Relaxed point defects in TaZn2N3 (Cmc21)

Each is one defect in a periodic cell, named by the atoms that it adds and removes. Nearby atoms may have rearranged, and its site needn't be the most stable one. Unless it was free, the lattice is the bulk crystal's, which may come from another functional.

Zn in place of one N atom (N35Ta12Zn25, charge +4, atomic moments summing to 0.6 μB), loosely relaxed in r2SCAN+rVV10:
72
Lattice="-9.762 0 0 -4.881 -8.5749 0 0 0 10.7259" pbc="T T T"
Ta -9.8 -6.739 0.023
Zn -8.092 -3.862 0.029
Zn -11.426 -3.839 0.03
Ta -4.902 -3.825 0.026
Zn -3.201 -0.998 0.049
Zn -6.579 -1.014 0.076
Ta -4.904 -7.567 1.673
N -9.774 -0.933 1.946
N -6.521 -6.663 2.043
N -9.821 -6.618 2.002
N -11.301 -3.784 2.049
N -8.213 -3.812 2.048
N -4.899 -3.743 2.016
N -3.326 -0.97 2.068
N -6.475 -0.941 2.096
N -13.201 -6.621 2.425
Zn -8.117 -7.665 2.716
Zn -6.604 -4.755 2.672
Ta -9.761 -4.748 2.666
Zn -3.148 -4.66 2.684
Zn -8.093 -1.925 2.705
Ta -4.896 -1.864 2.681
Zn -1.69 -1.897 2.709
Zn -11.492 -7.641 2.777
Zn -4.712 -6.342 4.108
N -8.181 -7.655 4.737
N -9.737 -4.853 4.65
N -6.324 -4.925 4.714
N -4.873 -1.987 4.669
N -8.244 -1.893 4.749
N -1.495 -1.856 4.746
N -11.338 -7.636 4.807
N -3.314 -4.801 4.815
Ta -9.742 -0.856 5.235
Ta -9.743 -6.718 5.348
Zn -11.356 -3.763 5.382
Zn -8.118 -3.8 5.37
Ta -4.874 -3.812 5.393
Zn -6.562 -0.962 5.421
Zn -3.193 -0.962 5.416
Zn -6.784 -6.635 5.625
Zn -12.616 -6.528 5.781
N -9.745 -0.849 7.208
N -9.765 -6.641 7.323
N -4.887 -3.774 7.348
N -11.311 -3.877 7.38
N -8.175 -3.889 7.364
N -6.438 -1.019 7.412
N -3.317 -1.003 7.411
N -6.419 -6.749 7.539
N -13.111 -6.722 7.65
Ta -9.743 -4.777 8.018
Zn -8.064 -1.999 8.007
Zn -1.679 -1.974 7.997
Zn -11.359 -7.754 8.113
Zn -8.127 -7.727 8.119
Zn -6.544 -4.784 8.091
Zn -3.208 -4.709 8.107
Ta -4.873 -1.907 8.052
Ta -4.899 -7.699 8.158
N -9.767 -4.892 10.008
N -8.157 -1.996 10.014
N -4.885 -1.993 10.036
N -1.609 -1.976 10.005
N -11.319 -7.719 10.129
N -8.256 -7.683 10.119
N -6.435 -4.76 10.096
N -3.328 -4.729 10.133
N -4.857 -7.806 10.287
Zn -12.842 -6.603 10.348
Zn -6.794 -6.564 10.665
Ta -9.765 -1.271 10.698

Zn in place of one N atom (N35Ta12Zn25, charge -2, atomic moments summing to 0.6 μB), loosely relaxed in r2SCAN+rVV10:
72
Lattice="-9.762 0 0 -4.881 -8.5749 0 0 0 10.7259" pbc="T T T"
Ta -9.768 -6.71 0.009
Ta -4.888 -3.812 0.01
Zn -11.447 -3.797 0.073
Zn -8.086 -3.793 0.067
Zn -6.561 -0.934 0.053
Zn -3.195 -0.94 0.051
N -9.767 -0.96 1.762
N -13.045 -6.639 1.945
N -6.474 -6.651 1.952
N -9.764 -6.628 1.981
N -4.888 -3.721 1.992
N -11.321 -3.835 2.072
N -8.205 -3.829 2.068
N -6.444 -0.962 2.064
N -3.315 -0.959 2.063
Ta -4.872 -7.622 2.384
Zn -11.492 -7.636 2.709
Zn -8.028 -7.64 2.715
Ta -9.758 -4.757 2.663
Zn -6.556 -4.812 2.711
Zn -3.21 -4.809 2.714
Zn -8.133 -1.9 2.694
Ta -4.875 -1.863 2.69
Zn -1.625 -1.899 2.691
N -9.756 -4.834 4.642
N -11.306 -7.583 4.724
N -8.217 -7.58 4.728
N -6.466 -4.68 4.722
N -3.31 -4.668 4.723
N -1.635 -1.953 4.682
N -8.113 -1.947 4.682
N -4.874 -1.934 4.668
Zn -4.876 -7.732 4.8
Ta -4.894 -3.798 5.344
Ta -9.766 -6.675 5.365
Zn -11.434 -3.792 5.424
Zn -8.094 -3.796 5.43
Zn -6.606 -0.887 5.377
Zn -3.147 -0.892 5.378
Zn -12.818 -6.492 5.498
Zn -6.695 -6.5 5.508
Ta -9.756 -1.408 5.531
N -4.888 -3.722 7.332
N -9.767 -6.612 7.359
N -11.329 -3.864 7.448
N -6.435 -0.959 7.404
N -3.317 -0.952 7.406
N -12.997 -6.601 7.501
N -6.531 -6.595 7.511
N -8.199 -3.852 7.454
N -9.76 -1.039 7.513
Ta -4.88 -7.599 7.654
Ta -4.872 -1.866 8.026
Zn -11.431 -7.654 8.098
Zn -8.092 -7.652 8.104
Ta -9.758 -4.764 8.067
Zn -6.544 -4.741 8.139
Zn -3.22 -4.748 8.139
Zn -8.038 -1.955 8.096
Zn -1.714 -1.963 8.089
N -4.879 -7.714 9.795
N -9.756 -4.847 10.045
N -4.875 -1.961 10.008
N -11.317 -7.628 10.107
N -8.211 -7.625 10.113
N -6.437 -4.742 10.14
N -3.332 -4.738 10.137
N -8.143 -1.933 10.092
N -1.616 -1.946 10.087
Ta -9.767 -0.982 10.521
Zn -13.037 -6.697 10.63
Zn -6.495 -6.697 10.637

Ta in place of one N atom (N35Ta13Zn24, charge +2), loosely relaxed in r2SCAN+rVV10:
72
Lattice="-9.762 0 0 -4.881 -8.5749 0 0 0 10.7259" pbc="T T T"
Zn -6.602 -6.659 0.04
Zn -7.996 -3.734 0.021
Zn -3.206 -0.983 0.041
Ta -4.836 -3.886 0.067
Zn -6.552 -0.899 0.079
Ta -12.049 -5.85 1.253
N -9.935 -6.466 1.893
N -6.362 -6.68 2.05
N -11.426 -4.033 2.042
N -8.215 -3.795 2.029
N -5.022 -3.662 2.016
N -3.295 -0.987 2.035
N -9.77 -0.815 1.962
N -6.429 -0.982 2.076
Ta -4.665 -7.478 2.491
Zn -6.608 -4.79 2.742
Ta -9.708 -4.719 2.744
Zn -1.697 -1.983 2.674
Zn -8.072 -1.911 2.697
Ta -4.875 -1.84 2.736
Zn -7.865 -7.77 2.776
Zn -11.581 -7.785 2.93
Zn -3.637 -4.752 3.046
N -4.754 -7.618 4.497
N -8.141 -7.612 4.72
N -9.724 -4.848 4.714
N -6.412 -4.715 4.741
N -8.149 -1.886 4.706
N -4.869 -1.944 4.725
N -1.541 -1.917 4.66
N -11.266 -7.641 4.876
N -3.325 -4.693 4.952
Ta -9.733 -0.935 5.181
Zn -6.482 -6.626 5.292
Ta -9.697 -6.718 5.402
Zn -12.918 -6.643 5.436
Zn -8.053 -3.758 5.395
Zn -11.393 -3.744 5.443
Zn -3.159 -0.943 5.411
Ta -4.917 -3.776 5.477
Zn -6.548 -0.952 5.504
N -9.759 -0.924 7.151
N -6.467 -6.644 7.308
N -9.727 -6.623 7.394
N -8.137 -3.786 7.402
N -3.302 -0.978 7.431
N -13.07 -6.673 7.499
N -11.292 -3.819 7.469
N -4.866 -3.74 7.469
N -6.427 -0.951 7.523
Ta -4.94 -7.641 7.839
Zn -8.031 -7.665 8.049
Ta -9.682 -4.727 7.981
Zn -1.638 -1.897 8.004
Zn -11.428 -7.621 8.099
Zn -6.544 -4.796 8.095
Zn -3.16 -4.794 8.055
Zn -8.099 -1.905 8.061
Ta -4.854 -1.871 8.112
N -5.226 -7.866 9.75
N -9.617 -4.808 9.96
N -8.176 -7.694 10.081
N -6.378 -4.776 10.128
N -4.863 -2.034 10.096
N -1.576 -1.922 10.071
N -8.191 -1.844 10.088
N -11.39 -7.474 10.268
N -3.187 -4.89 10.3
Zn -13.446 -7.049 10.461
Zn -11.274 -3.751 10.472
Ta -9.671 -6.672 10.635
Ta -9.795 -1.001 10.698

Ta in place of one N atom (N35Ta13Zn24, charge +4), loosely relaxed in r2SCAN+rVV10:
72
Lattice="-9.762 0 0 -4.881 -8.5749 0 0 0 10.7259" pbc="T T T"
Zn -8.024 -3.736 0.03
Ta -9.745 -0.948 0.004
Zn -6.508 -6.652 0.062
Ta -4.873 -3.838 0.088
Zn -3.189 -0.953 0.054
Zn -6.544 -0.898 0.067
Ta -12.077 -5.723 1.29
N -10.055 -6.443 1.946
N -8.219 -3.828 2.03
N -5.043 -3.658 2.033
N -3.279 -0.985 2.046
N -9.728 -0.807 2.005
N -6.276 -6.682 2.074
N -11.447 -4.019 2.092
N -6.437 -1.015 2.058
Ta -4.673 -7.531 2.67
Zn -1.685 -1.976 2.678
Zn -8.068 -1.95 2.711
Ta -4.87 -1.829 2.735
Zn -11.556 -7.831 2.844
Zn -7.748 -7.814 2.803
Zn -6.63 -4.804 2.763
Ta -9.721 -4.704 2.772
Zn -3.718 -4.74 3.099
N -4.845 -7.655 4.593
N -8.158 -7.624 4.705
N -9.744 -4.85 4.737
N -8.194 -1.912 4.717
N -4.893 -1.944 4.715
N -1.577 -1.934 4.675
N -11.323 -7.653 4.813
N -6.459 -4.737 4.76
N -3.37 -4.725 5.012
Ta -9.724 -6.735 5.346
Ta -9.773 -0.996 5.251
Zn -12.941 -6.679 5.4
Zn -6.562 -6.618 5.381
Zn -11.4 -3.759 5.415
Zn -8.086 -3.772 5.431
Zn -3.191 -0.953 5.428
Ta -4.985 -3.766 5.47
Zn -6.584 -0.978 5.456
N -9.781 -0.946 7.22
N -9.711 -6.646 7.329
N -6.488 -6.671 7.385
N -8.144 -3.805 7.433
N -3.327 -0.983 7.438
N -11.282 -3.806 7.481
N -4.914 -3.746 7.458
N -6.453 -1.003 7.477
N -13.086 -6.713 7.557
Zn -3.194 -4.751 7.651
Zn -11.326 -7.686 7.881
Ta -4.989 -7.683 7.917
Ta -9.682 -4.76 7.969
Zn -1.668 -1.889 8.039
Zn -8.071 -7.683 8.098
Zn -6.559 -4.807 8.142
Zn -8.109 -1.927 8.095
Ta -4.873 -1.878 8.111
Zn -13.003 -6.772 9.689
N -4.961 -7.721 9.901
N -9.634 -4.83 9.952
N -8.122 -7.647 10.13
N -4.85 -2.009 10.096
N -1.538 -1.858 10.095
N -8.184 -1.843 10.114
N -6.382 -4.751 10.161
N -11.313 -7.499 10.281
Zn -11.28 -3.728 10.306
N -3.206 -4.908 10.431
Ta -9.641 -6.663 10.699

Ta in place of one N atom (N35Ta13Zn24, charge +6), loosely relaxed in r2SCAN+rVV10:
72
Lattice="-9.762 0 0 -4.881 -8.5749 0 0 0 10.7259" pbc="T T T"
Zn -6.476 -6.665 0.033
Zn -8.034 -3.724 0.049
Zn -3.187 -0.982 0.049
Ta -4.88 -3.862 0.055
Zn -6.562 -0.88 0.083
Ta -12.049 -5.889 1.156
N -10.004 -6.47 1.953
N -4.991 -3.752 2.021
N -9.747 -0.791 1.998
N -6.341 -6.691 2.081
N -11.544 -4.175 2.065
N -8.269 -3.814 2.054
N -3.319 -0.989 2.051
N -6.472 -0.921 2.101
Ta -4.752 -7.524 2.634
Zn -8.092 -1.928 2.733
Ta -4.905 -1.875 2.675
Zn -1.689 -1.891 2.686
Zn -7.848 -7.791 2.799
Zn -6.649 -4.789 2.773
Ta -9.763 -4.698 2.793
Zn -11.144 -7.865 3.053
Zn -3.512 -4.521 3.113
N -4.854 -7.647 4.563
N -4.887 -1.951 4.642
N -8.161 -7.629 4.718
N -9.731 -4.842 4.737
N -1.569 -1.957 4.652
N -8.195 -1.902 4.725
N -6.46 -4.732 4.76
N -11.301 -7.618 4.949
N -3.353 -4.706 5.015
Ta -9.778 -0.991 5.243
Zn -12.99 -6.655 5.336
Ta -9.668 -6.697 5.419
Zn -6.548 -6.617 5.372
Zn -3.194 -0.976 5.408
Zn -11.371 -3.753 5.457
Zn -8.07 -3.754 5.451
Ta -4.991 -3.761 5.455
Zn -6.575 -1.021 5.451
N -9.798 -0.946 7.209
N -6.501 -6.673 7.375
N -9.708 -6.637 7.398
N -8.153 -3.805 7.446
N -3.351 -1.005 7.419
N -13.114 -6.698 7.524
N -11.281 -3.811 7.504
N -4.93 -3.738 7.45
N -6.466 -1.024 7.474
Zn -11.388 -7.691 7.588
Zn -3.206 -4.731 7.605
Ta -5.013 -7.69 7.914
Ta -9.681 -4.744 8.017
Zn -1.686 -1.888 8.035
Zn -8.063 -7.711 8.074
Zn -6.568 -4.812 8.135
Zn -8.128 -1.926 8.101
Ta -4.889 -1.882 8.135
Zn -12.96 -6.771 9.552
N -4.932 -7.72 9.902
N -9.647 -4.836 10.009
N -8.087 -7.685 10.104
N -4.884 -2 10.139
N -1.542 -1.875 10.098
N -8.174 -1.831 10.126
N -6.41 -4.761 10.167
Zn -11.323 -3.738 10.303
N -3.22 -4.948 10.438
N -11.363 -7.371 10.505
Ta -9.553 -6.674 10.7
Ta -9.752 -0.949 10.713

Ta in place of one N atom (N35Ta13Zn24, charge -2), loosely relaxed in r2SCAN+rVV10:
72
Lattice="-9.762 0 0 -4.881 -8.5749 0 0 0 10.7259" pbc="T T T"
Ta -4.8 -3.895 0.089
Zn -7.979 -3.756 0.06
Ta -9.739 -0.944 0.139
Zn -6.552 -0.852 0.09
Zn -3.209 -0.932 0.06
Ta -11.953 -5.819 1.241
N -9.828 -6.539 1.893
N -11.445 -3.882 1.94
N -6.371 -6.692 2.004
N -8.26 -3.897 2.044
N -5.006 -3.681 2.053
N -9.77 -0.982 2.147
N -6.442 -1.041 2.085
N -3.337 -0.951 2.056
Ta -4.629 -7.458 2.323
Zn -7.978 -7.667 2.702
Zn -6.623 -4.83 2.723
Zn -8.093 -2.009 2.701
Zn -1.709 -1.981 2.661
Ta -9.825 -4.751 2.78
Ta -4.873 -1.857 2.755
Zn -11.605 -7.797 2.881
Zn -3.607 -4.843 3.057
N -4.757 -7.676 4.541
N -8.146 -7.61 4.701
N -6.418 -4.735 4.742
N -8.112 -1.938 4.722
N -4.876 -1.943 4.749
N -1.604 -1.928 4.678
N -9.766 -4.847 4.768
N -11.252 -7.662 4.856
N -3.336 -4.675 4.985
Ta -9.735 -0.98 5.11
Zn -6.44 -6.678 5.229
Zn -12.943 -6.664 5.368
Ta -9.699 -6.724 5.399
Zn -8.061 -3.795 5.417
Zn -3.167 -0.933 5.411
Ta -4.929 -3.781 5.481
Zn -11.414 -3.733 5.472
Zn -6.562 -0.961 5.507
N -9.752 -0.941 7.093
N -6.492 -6.635 7.271
N -13.046 -6.64 7.414
N -9.724 -6.611 7.381
N -8.15 -3.779 7.437
N -3.318 -0.975 7.436
N -11.3 -3.787 7.491
N -4.881 -3.726 7.468
N -6.443 -0.965 7.526
Ta -4.921 -7.629 7.744
Ta -9.708 -4.718 8.001
Zn -8.027 -7.655 8.061
Zn -11.449 -7.606 8.081
Zn -6.546 -4.811 8.107
Zn -8.134 -1.885 8.123
Ta -4.864 -1.868 8.133
Zn -1.614 -1.849 8.067
Zn -3.149 -4.81 8.153
N -5.157 -7.893 9.606
N -9.644 -4.781 9.968
N -8.163 -7.657 10.07
N -11.37 -7.483 10.114
N -6.352 -4.776 10.113
N -4.869 -2.02 10.108
N -1.57 -1.769 10.087
N -3.159 -4.736 10.211
N -8.176 -1.842 10.156
Zn -13.407 -7.139 10.534
Ta -9.691 -6.655 10.644
Zn -11.273 -3.591 10.603
Zn -6.499 -6.715 10.698

Ta in place of one N atom (N35Ta13Zn24, charge -4), loosely relaxed in r2SCAN+rVV10:
72
Lattice="-9.762 0 0 -4.881 -8.5749 0 0 0 10.7259" pbc="T T T"
Ta -4.892 -3.816 0.01
Zn -11.416 -3.689 0.032
Zn -8.09 -3.713 0.036
Ta -9.792 -6.647 0.051
Zn -6.596 -0.933 0.089
Zn -3.184 -0.925 0.087
N -6.627 -6.731 1.842
N -9.773 -1.148 1.877
N -9.813 -6.605 2.026
N -11.303 -3.806 2.045
N -4.911 -3.777 1.992
N -8.177 -3.859 2.054
N -6.47 -0.992 2.094
N -3.349 -1.023 2.089
Ta -4.98 -7.675 2.211
N -13.112 -6.638 2.258
Zn -6.582 -4.909 2.641
Zn -8.111 -7.691 2.705
Ta -9.754 -4.73 2.675
Zn -3.145 -4.72 2.677
Zn -8.154 -1.933 2.729
Ta -4.913 -1.919 2.71
Zn -1.637 -1.897 2.747
Zn -11.508 -7.673 2.755
Ta -4.789 -6.29 4.443
N -9.736 -4.784 4.639
N -11.14 -7.697 4.733
N -8.323 -7.683 4.694
N -6.415 -4.881 4.711
N -4.898 -2.033 4.669
N -8.179 -1.888 4.739
N -1.591 -1.842 4.742
N -3.24 -4.763 4.753
Ta -9.75 -0.788 5.141
Ta -9.736 -6.637 5.394
Zn -8.024 -3.786 5.374
Zn -11.403 -3.724 5.408
Zn -6.548 -0.997 5.424
Zn -3.24 -0.99 5.393
Ta -4.85 -3.882 5.514
Zn -6.836 -6.955 5.665
Zn -12.585 -6.959 5.77
N -9.748 -0.842 7.167
Ta -4.863 -7.388 7.403
N -9.764 -6.564 7.39
N -11.277 -3.751 7.436
N -8.191 -3.76 7.404
N -3.316 -0.954 7.425
N -4.847 -3.715 7.504
N -6.419 -0.954 7.452
N -6.672 -6.582 7.598
N -12.83 -6.578 7.67
Ta -9.73 -4.691 8.048
Zn -8.174 -1.816 8.006
Zn -1.557 -1.796 8.007
Zn -6.589 -4.721 8.133
Ta -4.857 -1.844 8.106
Zn -8.158 -7.674 8.179
Zn -3.11 -4.72 8.19
Zn -11.356 -7.68 8.252
N -4.903 -7.686 9.59
N -9.755 -4.788 10.032
N -8.18 -1.848 10.043
N -1.591 -1.835 10.046
N -4.877 -1.934 10.089
N -8.291 -7.627 10.162
N -6.455 -4.726 10.153
N -3.301 -4.736 10.219
N -11.348 -7.596 10.255
Zn -6.468 -6.745 10.512
Zn -13.166 -6.748 10.595
Ta -9.764 -0.86 10.61

Ta in place of one N atom (N35Ta13Zn24, charge +3, atomic moments summing to 0.6 μB), loosely relaxed in r2SCAN+rVV10:
72
Lattice="-9.762 0 0 -4.881 -8.5749 0 0 0 10.7259" pbc="T T T"
Zn -8.027 -3.732 0.041
Zn -3.185 -0.959 0.049
Zn -6.524 -6.653 0.061
Ta -4.865 -3.865 0.098
Zn -6.544 -0.896 0.085
Ta -12.149 -5.879 1.272
N -10.008 -6.489 1.938
N -8.25 -3.818 2.038
N -3.28 -0.989 2.038
N -9.724 -0.787 1.979
N -6.331 -6.666 2.068
N -11.486 -4.072 2.063
N -5.026 -3.669 2.05
N -6.43 -1.023 2.075
Ta -4.657 -7.464 2.58
Ta -9.757 -4.73 2.747
Zn -1.679 -1.972 2.659
Zn -8.083 -1.935 2.704
Ta -4.863 -1.839 2.742
Zn -7.798 -7.798 2.789
Zn -6.635 -4.786 2.753
Zn -11.578 -7.835 2.908
Zn -3.639 -4.738 3.107
N -4.806 -7.634 4.557
N -8.149 -7.634 4.717
N -9.744 -4.855 4.715
N -8.181 -1.908 4.717
N -4.882 -1.945 4.728
N -1.561 -1.922 4.652
N -6.453 -4.729 4.756
N -11.285 -7.664 4.876
N -3.348 -4.702 5.036
Ta -9.759 -0.969 5.215
Zn -6.53 -6.627 5.331
Zn -12.931 -6.669 5.36
Ta -9.701 -6.728 5.369
Zn -8.09 -3.775 5.419
Zn -11.374 -3.741 5.416
Zn -3.178 -0.959 5.429
Ta -4.973 -3.769 5.473
Zn -6.574 -0.987 5.473
N -9.779 -0.94 7.19
N -6.491 -6.657 7.35
N -9.71 -6.626 7.362
N -8.15 -3.803 7.431
N -3.312 -0.991 7.447
N -11.271 -3.797 7.463
N -4.914 -3.745 7.463
N -6.444 -1.003 7.5
N -13.078 -6.698 7.558
Zn -3.18 -4.736 7.682
Zn -11.329 -7.679 7.888
Ta -4.991 -7.671 7.878
Ta -9.691 -4.741 8.003
Zn -8.059 -7.68 8.084
Zn -6.562 -4.805 8.139
Zn -8.113 -1.922 8.088
Ta -4.862 -1.885 8.125
Zn -1.647 -1.899 8.059
Zn -13.06 -6.765 9.667
N -5.016 -7.735 9.845
N -9.655 -4.818 9.985
N -8.137 -7.656 10.111
N -4.847 -2.022 10.106
N -1.528 -1.879 10.107
N -8.176 -1.839 10.108
N -6.395 -4.752 10.157
N -11.358 -7.478 10.326
N -3.221 -4.904 10.403
Zn -11.298 -3.729 10.502
Ta -9.646 -6.665 10.693
Ta -9.741 -0.936 10.716

Ta in place of one N atom (N35Ta13Zn24, charge +1, atomic moments summing to 0.7 μB), loosely relaxed in r2SCAN+rVV10:
72
Lattice="-9.762 0 0 -4.881 -8.5749 0 0 0 10.7259" pbc="T T T"
Zn -6.594 -6.655 0.039
Zn -8.007 -3.746 0.027
Zn -3.188 -0.979 0.043
Ta -4.824 -3.889 0.075
Zn -6.549 -0.891 0.076
Ta -12.002 -5.878 1.323
N -9.893 -6.497 1.883
N -6.363 -6.672 2.05
N -11.427 -3.96 1.977
N -8.24 -3.806 2.031
N -5.021 -3.656 2.03
N -3.303 -0.968 2.035
N -9.763 -0.804 1.956
N -6.436 -1.012 2.071
Ta -4.663 -7.468 2.499
Zn -1.702 -1.992 2.645
Zn -6.623 -4.784 2.735
Zn -8.091 -1.927 2.691
Ta -4.871 -1.838 2.74
Zn -7.895 -7.737 2.764
Ta -9.745 -4.731 2.752
Zn -11.594 -7.821 2.936
Zn -3.637 -4.752 3.038
N -4.756 -7.623 4.509
N -1.545 -1.913 4.647
N -8.138 -7.613 4.725
N -9.74 -4.851 4.731
N -6.416 -4.716 4.742
N -8.156 -1.892 4.707
N -4.87 -1.94 4.733
N -11.261 -7.654 4.883
N -3.326 -4.685 4.953
Ta -9.739 -0.939 5.182
Zn -6.482 -6.627 5.292
Ta -9.697 -6.721 5.404
Zn -12.91 -6.635 5.422
Zn -8.062 -3.768 5.395
Zn -11.397 -3.741 5.442
Zn -3.158 -0.943 5.407
Ta -4.917 -3.777 5.475
Zn -6.553 -0.963 5.508
N -9.761 -0.925 7.152
N -6.468 -6.645 7.308
N -9.727 -6.629 7.393
N -8.144 -3.793 7.405
N -3.3 -0.983 7.429
N -13.071 -6.669 7.469
N -11.298 -3.822 7.463
N -4.868 -3.74 7.465
N -6.427 -0.962 7.521
Ta -4.932 -7.636 7.832
Ta -9.694 -4.733 7.985
Zn -1.636 -1.904 8.012
Zn -8.031 -7.668 8.054
Zn -11.44 -7.626 8.108
Zn -6.545 -4.797 8.101
Zn -3.156 -4.802 8.108
Zn -8.1 -1.913 8.065
Ta -4.852 -1.876 8.116
N -5.187 -7.839 9.748
N -9.633 -4.819 9.96
N -8.162 -7.694 10.078
N -6.376 -4.769 10.125
N -4.853 -2.032 10.097
N -1.553 -1.909 10.064
N -8.186 -1.849 10.088
N -11.384 -7.496 10.2
N -3.199 -4.866 10.256
Zn -13.418 -6.997 10.483
Zn -11.289 -3.739 10.53
Ta -9.68 -6.689 10.634
Ta -9.778 -0.98 10.695

Ta in place of one N atom (N35Ta13Zn24, charge +5, atomic moments summing to 0.7 μB), loosely relaxed in r2SCAN+rVV10:
72
Lattice="-9.762 0 0 -4.881 -8.5749 0 0 0 10.7259" pbc="T T T"
Zn -6.496 -6.663 0.053
Ta -4.882 -3.848 0.08
Zn -8.052 -3.727 0.052
Zn -3.185 -0.981 0.057
Zn -6.56 -0.871 0.082
Ta -12.036 -5.774 1.2
N -9.977 -6.449 1.972
N -5.009 -3.702 2.042
N -9.736 -0.789 2.005
N -6.31 -6.682 2.085
N -11.515 -4.115 2.143
N -8.253 -3.811 2.056
N -6.455 -0.962 2.083
N -3.289 -0.997 2.052
Ta -4.716 -7.521 2.649
Zn -1.686 -1.967 2.68
Zn -8.08 -1.93 2.724
Ta -4.887 -1.844 2.709
Zn -7.809 -7.802 2.792
Zn -6.638 -4.787 2.769
Ta -9.74 -4.701 2.812
Zn -11.401 -7.81 2.929
Zn -3.584 -4.621 3.107
N -4.852 -7.644 4.57
N -8.147 -7.638 4.71
N -1.565 -1.959 4.67
N -8.193 -1.908 4.725
N -4.889 -1.949 4.683
N -9.729 -4.85 4.772
N -6.458 -4.738 4.762
N -11.315 -7.642 4.875
N -3.352 -4.716 5.03
Ta -9.773 -0.987 5.237
Zn -12.965 -6.67 5.359
Ta -9.691 -6.736 5.372
Zn -6.556 -6.62 5.379
Zn -8.066 -3.76 5.447
Zn -6.578 -0.997 5.449
Zn -3.187 -0.97 5.411
Zn -11.378 -3.76 5.457
Ta -4.988 -3.765 5.462
N -9.781 -0.943 7.206
N -9.701 -6.663 7.351
N -6.492 -6.673 7.386
N -8.135 -3.802 7.444
N -3.343 -0.996 7.423
N -13.101 -6.71 7.545
N -4.929 -3.741 7.453
N -6.464 -1.015 7.476
Zn -3.215 -4.748 7.608
N -11.282 -3.813 7.56
Zn -11.363 -7.687 7.703
Ta -5.002 -7.69 7.924
Ta -9.655 -4.777 7.978
Zn -1.668 -1.852 8.019
Zn -8.064 -7.705 8.094
Zn -8.118 -1.927 8.107
Ta -4.884 -1.878 8.123
Zn -6.555 -4.812 8.154
Zn -12.985 -6.772 9.621
N -4.947 -7.724 9.911
N -9.637 -4.84 9.962
Zn -11.368 -3.762 10.034
N -8.108 -7.679 10.119
N -4.875 -2.005 10.117
N -1.54 -1.876 10.096
N -8.18 -1.833 10.125
N -6.409 -4.754 10.179
N -3.226 -4.909 10.403
N -11.349 -7.395 10.455
Ta -9.583 -6.662 10.717
Ta -9.757 -0.959 10.724

Ta in place of one N atom (N35Ta13Zn24, charge -1, atomic moments summing to 0.7 μB), loosely relaxed in r2SCAN+rVV10:
72
Lattice="-9.762 0 0 -4.881 -8.5749 0 0 0 10.7259" pbc="T T T"
Zn -7.97 -3.762 0.034
Zn -3.22 -0.93 0.049
Ta -4.809 -3.89 0.08
Ta -9.75 -0.988 0.132
Zn -6.561 -0.875 0.091
Ta -12.004 -5.8 1.22
N -9.88 -6.506 1.896
N -6.371 -6.706 2
N -11.421 -3.924 2.002
N -8.201 -3.869 2.037
N -5.01 -3.663 2.039
N -3.336 -0.962 2.049
N -9.794 -0.993 2.139
N -6.445 -0.998 2.092
Ta -4.643 -7.489 2.335
Zn -7.94 -7.704 2.72
Zn -6.587 -4.837 2.726
Ta -9.75 -4.725 2.747
Zn -8.08 -1.977 2.705
Zn -1.724 -1.984 2.692
Ta -4.885 -1.843 2.755
Zn -11.608 -7.766 2.899
Zn -3.603 -4.779 3.045
N -4.747 -7.667 4.51
N -8.149 -7.608 4.7
N -9.738 -4.838 4.728
N -6.406 -4.735 4.739
N -8.114 -1.928 4.72
N -4.877 -1.944 4.746
N -1.601 -1.923 4.692
N -11.253 -7.645 4.858
N -3.323 -4.684 4.959
Ta -9.733 -0.972 5.118
Zn -6.44 -6.676 5.234
Zn -12.944 -6.659 5.389
Ta -9.696 -6.711 5.395
Zn -8.042 -3.784 5.416
Zn -3.171 -0.933 5.42
Ta -4.916 -3.785 5.476
Zn -11.403 -3.737 5.468
Zn -6.56 -0.95 5.508
N -9.755 -0.938 7.095
N -6.488 -6.64 7.267
N -13.05 -6.644 7.431
N -9.728 -6.605 7.379
N -8.149 -3.78 7.43
N -3.323 -0.971 7.439
N -11.301 -3.795 7.486
N -4.873 -3.729 7.461
N -6.446 -0.957 7.526
Ta -4.927 -7.635 7.763
Ta -9.705 -4.715 8.001
Zn -8.029 -7.653 8.051
Zn -11.454 -7.606 8.098
Zn -6.544 -4.811 8.093
Zn -8.134 -1.886 8.112
Ta -4.869 -1.868 8.125
Zn -1.624 -1.857 8.059
Zn -3.15 -4.814 8.158
N -5.185 -7.921 9.62
N -9.645 -4.777 9.973
N -8.18 -7.644 10.068
N -6.349 -4.786 10.106
N -4.878 -2.022 10.103
N -8.181 -1.861 10.145
N -1.597 -1.787 10.083
N -11.382 -7.483 10.159
N -3.149 -4.743 10.239
Zn -13.428 -7.221 10.567
Ta -9.698 -6.65 10.638
Zn -11.267 -3.601 10.59
Zn -6.503 -6.716 10.692
